Relaxed structures from a DFT study of interstitial Cl in amorphous In-Ga oxide (In:Ga = 1:2)

They can include metastable forms and reference structures, such as a clean host or a free molecule. Learned potentials proposed many of the starting structures, and made any amorphous part.

A periodic cell (ClGa48In24O108, charge -1), relaxed in r2SCAN:
181
Lattice="12.9683 0 0 0 12.9683 0 0 0 12.9683" pbc="T T T"
O 6.863 4.846 0.076
O 10.959 10.162 0.085
O 6.478 12.666 0.133
In 8.547 6.024 0.301
In 10.215 2.984 0.477
Ga 4.42 2.429 0.73
In 3.799 5.838 0.706
O 10.285 7.118 0.662
O 3.435 11.216 0.685
Ga 4.745 12.495 0.655
O 12.241 4.985 0.803
Ga 1.309 11.724 0.779
O 5.344 9.047 0.907
Ga 8.012 0.379 1.007
Ga 7.252 9.42 0.986
O 9.275 11.966 0.952
Ga 0.922 4.214 1.137
O 1.058 9.912 1.06
O 12.424 12.283 1.086
Ga 12.607 1.183 1.223
O 1.635 0.396 1.501
O 6.064 2.289 1.614
Ga 6.856 3.984 1.695
O 8.837 4.072 1.683
Ga 11.721 6.542 1.653
Ga 11.07 11.164 1.696
O 10.887 1.643 1.896
O 3.223 7.503 1.953
O 0.495 2.705 2.102
O 2.166 5.147 2.126
O 3.304 2.566 2.183
O 5.066 5.123 2.236
O 7.649 6.606 2.187
O 6.561 10.916 2.34
O 8.55 9.255 2.395
O 4.543 0.064 2.454
O 0.156 7.332 2.515
Ga 4.506 8.656 2.533
Ga 2.828 0.887 2.76
Ga 0.487 9.319 2.792
O 8.005 0.54 2.872
O 11.673 9.723 2.852
O 10.491 6.169 3.115
Ga 1.865 6.838 3.136
Ga 8.885 7.603 3.236
In 8.398 11.289 3.244
Ga 5.19 11.515 3.4
O 10.436 11.864 3.389
Ga 6.317 6.035 3.542
In 6.168 1.46 3.643
O 6.973 4.133 3.584
In 3.59 4.169 3.579
O 4.041 10.131 3.637
O 1.177 11.005 3.647
In 10.229 1.039 3.736
In 9.055 4.556 3.71
O 5.637 7.855 3.756
Ga 0.235 2.685 3.952
O 1.731 8.53 3.984
O 12.452 1.038 4.196
O 2.521 0.517 4.523
O 9.914 2.951 4.59
O 12.375 4.169 4.595
O 2.46 5.732 4.607
O 8.07 6.384 4.586
O 4.464 2.519 4.725
O 5.837 12.563 4.727
Ga 11.222 6.604 4.778
O 10.061 8.093 4.809
Ga 2.395 10.076 4.777
In 10.973 10.09 4.83
O 1.828 3.152 4.949
O 5.069 5.405 4.941
In 0.673 12.523 5.007
O 8.894 10.549 5.15
O 12.94 6.599 5.277
O 7.069 2.154 5.364
Ga 0.874 4.901 5.568
O 9.555 0.417 5.658
In 5.38 8.548 5.684
Ga 3.005 1.813 5.831
In 5.824 3.716 5.911
O 12.546 9.261 6.042
O 10.274 5.617 6.057
O 3.411 9.161 6.066
Ga 3.613 5.987 6.206
Ga 8.757 6.79 6.311
O 1.716 11.184 6.339
O 11.959 11.775 6.264
In 10.924 3.594 6.352
Ga 8.279 1.463 6.488
Ga 7.927 9.972 6.544
O 6.13 10.366 6.476
O 7.439 8.19 6.59
Ga 0.488 7.723 6.655
Ga 10.936 0.232 6.844
In 5.499 12.287 6.776
O 11.873 1.803 6.992
O 3.799 4.261 6.963
O 1.893 6.381 6.978
O 4.818 7.111 7.085
O 4.208 0.886 7.216
O 1.679 1.155 7.167
O 0.125 4.12 7.192
O 7.616 5.668 7.3
O 9.129 2.811 7.371
Ga 0.099 10.562 7.386
O 7.296 0.259 7.572
Ga 2.973 9.642 7.773
O 6.069 3.166 7.931
O 9.723 7.736 7.934
Ga 0.429 2.32 8.025
O 1.244 8.982 8.044
O 12.513 6.893 8.14
O 8.811 10.523 8.062
O 3.86 11.272 8.142
Ga 2.506 12.705 8.232
In 6.523 7.169 8.363
O 10.045 12.925 8.433
In 7.968 4.072 8.539
Ga 4.548 4.442 8.624
In 1.122 5.344 8.678
O 11.823 9.754 8.732
Ga 10.783 6.492 8.775
Ga 10.043 9.366 8.8
O 0.896 11.738 8.823
Ga 8.252 12.18 8.809
O 10.157 4.781 8.893
In 5.173 1.486 9.105
O 3.888 8.882 9.219
O 1.386 3.326 9.372
O 5.805 5.546 9.394
O 6.476 11.532 9.39
O 3.1 5.389 9.53
Ga 0.002 8.336 9.529
O 12.572 1.446 9.597
Ga 5.189 10.195 9.588
O 6.524 8.786 9.729
O 3.277 0.506 9.775
Ga 10.91 0.679 9.889
O 4.526 3.222 10.065
O 1.157 6.973 10.283
O 9.888 2.13 10.44
Cl 8.356 6.541 10.449
O 11.447 7.238 10.42
O 7.563 3.484 10.481
Ga 10.373 3.955 10.526
In 3.313 7.277 10.461
Ga 0.171 11.467 10.535
O 9.539 9.42 10.62
O 6.399 0.937 10.673
O 12.239 4.191 10.659
O 8.57 12.614 10.657
O 11.438 12.154 10.856
Ga 0.069 2.513 11.045
In 2.762 3.774 11.024
O 0.273 9.637 10.955
Ga 8.057 1.774 11.054
Ga 7.74 8.864 11.123
In 5.879 4.657 11.293
O 4.934 10.832 11.342
Ga 6.626 12.033 11.275
Ga 2.599 0.543 11.479
O 1.716 2.117 11.796
In 12.83 5.857 11.754
O 4.563 6.388 11.848
O 1.417 12.11 11.83
In 9.697 11.344 11.921
O 9.873 4.576 12.145
In 10.841 8.375 12.112
O 2.836 8.667 12.059
O 7.557 10.48 12.144
O 1.637 4.875 12.458
Ga 1.063 8.912 12.49
O 12.077 2.086 12.594
O 3.995 0.919 12.678
O 4.234 3.883 12.654
Ga 4.123 9.818 12.666
O 8.543 1.707 12.84
O 12.783 7.625 12.821
O 7.822 8.054 12.771

A periodic cell (ClGa48In24O108, charge -1), relaxed in HSE06:
181
Lattice="12.9683 0 0 0 12.9683 0 0 0 12.9683" pbc="T T T"
O 6.858 4.855 0.086
O 10.957 10.154 0.083
O 6.471 12.654 0.107
In 8.555 6.01 0.32
In 10.179 2.945 0.477
O 10.301 7.103 0.642
Ga 4.74 12.511 0.64
Ga 4.408 2.445 0.742
In 3.796 5.834 0.719
O 3.437 11.233 0.656
O 12.267 5.008 0.791
Ga 1.299 11.733 0.777
O 5.346 9.051 0.936
O 9.284 11.964 0.925
Ga 8.004 0.347 0.998
Ga 7.254 9.413 0.989
O 1.059 9.919 1.036
Ga 0.923 4.218 1.141
O 12.421 12.289 1.093
Ga 12.594 1.189 1.218
O 1.629 0.398 1.507
O 6.045 2.294 1.631
Ga 6.848 3.983 1.697
O 8.826 4.052 1.682
Ga 11.717 6.529 1.662
Ga 11.065 11.171 1.689
O 10.875 1.634 1.896
O 3.231 7.493 1.97
O 0.479 2.71 2.101
O 2.166 5.147 2.129
O 3.289 2.567 2.188
O 5.053 5.124 2.248
O 7.667 6.57 2.218
O 4.534 0.056 2.441
O 8.528 9.239 2.414
O 6.571 10.925 2.35
O 0.157 7.337 2.498
Ga 4.518 8.632 2.555
Ga 2.827 0.884 2.762
Ga 0.493 9.318 2.766
O 7.986 0.519 2.858
O 11.687 9.75 2.862
O 10.496 6.151 3.119
Ga 1.859 6.834 3.139
Ga 8.872 7.59 3.261
In 8.396 11.274 3.253
Ga 5.184 11.513 3.39
O 10.411 11.863 3.372
In 6.167 1.448 3.645
O 6.971 4.131 3.576
In 3.588 4.166 3.579
Ga 6.315 6.011 3.57
O 4.048 10.121 3.624
O 1.211 10.995 3.582
In 10.222 1.034 3.728
In 9.039 4.554 3.693
O 5.633 7.832 3.79
Ga 0.24 2.667 3.953
O 1.713 8.523 3.986
O 12.443 1.027 4.194
O 2.486 0.518 4.521
O 9.904 2.954 4.56
O 12.372 4.139 4.607
O 2.457 5.718 4.609
O 8.077 6.365 4.611
O 4.443 2.51 4.707
O 5.785 12.57 4.726
Ga 11.22 6.582 4.784
O 10.061 8.074 4.799
Ga 2.396 10.062 4.758
In 10.961 10.065 4.825
O 1.823 3.14 4.949
In 0.645 12.474 4.931
O 5.066 5.365 4.955
O 8.901 10.538 5.151
O 12.939 6.58 5.277
O 7.051 2.148 5.365
Ga 0.873 4.884 5.559
O 9.563 0.438 5.652
In 5.391 8.565 5.702
Ga 2.997 1.797 5.833
In 5.766 3.66 5.934
O 12.499 9.232 6.049
O 10.287 5.605 6.07
O 3.433 9.189 6.063
Ga 3.622 5.987 6.207
O 11.942 11.772 6.241
In 10.914 3.574 6.313
Ga 8.774 6.786 6.328
O 1.641 11.136 6.259
Ga 8.267 1.452 6.486
O 6.14 10.384 6.468
Ga 0.487 7.718 6.648
O 7.453 8.198 6.6
Ga 7.931 9.98 6.551
Ga 10.944 0.241 6.835
In 5.46 12.296 6.777
O 11.88 1.817 6.99
O 3.803 4.28 6.991
O 1.913 6.414 6.973
O 4.844 7.109 7.072
O 4.284 0.988 7.194
O 1.711 1.189 7.215
O 0.161 4.13 7.191
O 9.123 2.81 7.348
O 7.664 5.69 7.359
Ga 0.079 10.552 7.356
O 7.299 0.225 7.553
Ga 2.969 9.702 7.754
O 6.084 3.212 7.949
O 9.746 7.727 7.944
Ga 0.43 2.352 8.032
O 1.251 9.002 8.026
O 3.769 11.375 8.025
O 12.531 6.89 8.144
O 8.822 10.513 8.069
Ga 2.457 12.74 8.28
In 6.543 7.158 8.355
O 10.046 12.94 8.423
In 8 4.063 8.54
Ga 4.564 4.477 8.642
In 1.154 5.369 8.656
O 11.826 9.752 8.726
Ga 10.802 6.484 8.788
Ga 10.052 9.353 8.808
O 0.87 11.754 8.809
Ga 8.255 12.169 8.798
O 10.165 4.779 8.925
In 5.155 1.523 9.105
O 3.906 8.935 9.2
O 1.361 3.373 9.397
O 5.786 5.598 9.43
O 6.466 11.489 9.384
O 3.105 5.414 9.536
Ga 0.015 8.347 9.516
O 12.555 1.484 9.599
Ga 5.274 10.109 9.658
O 3.272 0.529 9.792
O 6.564 8.723 9.767
Ga 10.903 0.693 9.881
O 4.522 3.249 10.071
O 1.179 6.995 10.272
O 9.863 2.13 10.438
O 11.474 7.248 10.417
O 7.54 3.505 10.475
Cl 8.398 6.53 10.486
In 3.324 7.3 10.452
Ga 0.164 11.479 10.526
O 6.426 0.921 10.612
Ga 10.373 3.958 10.554
O 9.56 9.397 10.633
O 8.56 12.555 10.647
O 12.224 4.207 10.711
O 11.432 12.166 10.844
O 0.291 9.656 10.936
In 2.76 3.794 11.023
Ga 8.033 1.805 11.053
Ga 0.058 2.533 11.057
Ga 7.784 8.82 11.159
In 5.875 4.691 11.307
Ga 6.655 12.016 11.261
O 4.975 10.793 11.365
Ga 2.588 0.566 11.492
O 1.71 2.141 11.788
In 12.872 5.873 11.752
O 1.402 12.135 11.825
O 4.531 6.396 11.862
In 9.708 11.327 11.91
O 2.851 8.686 12.042
In 10.877 8.367 12.117
O 9.838 4.534 12.172
O 7.577 10.446 12.159
O 1.65 4.877 12.464
Ga 1.08 8.93 12.463
O 12.059 2.078 12.595
O 3.991 0.94 12.68
O 4.235 3.89 12.656
Ga 4.134 9.815 12.69
O 8.516 1.687 12.832
O 12.811 7.64 12.796
O 7.802 8.022 12.805
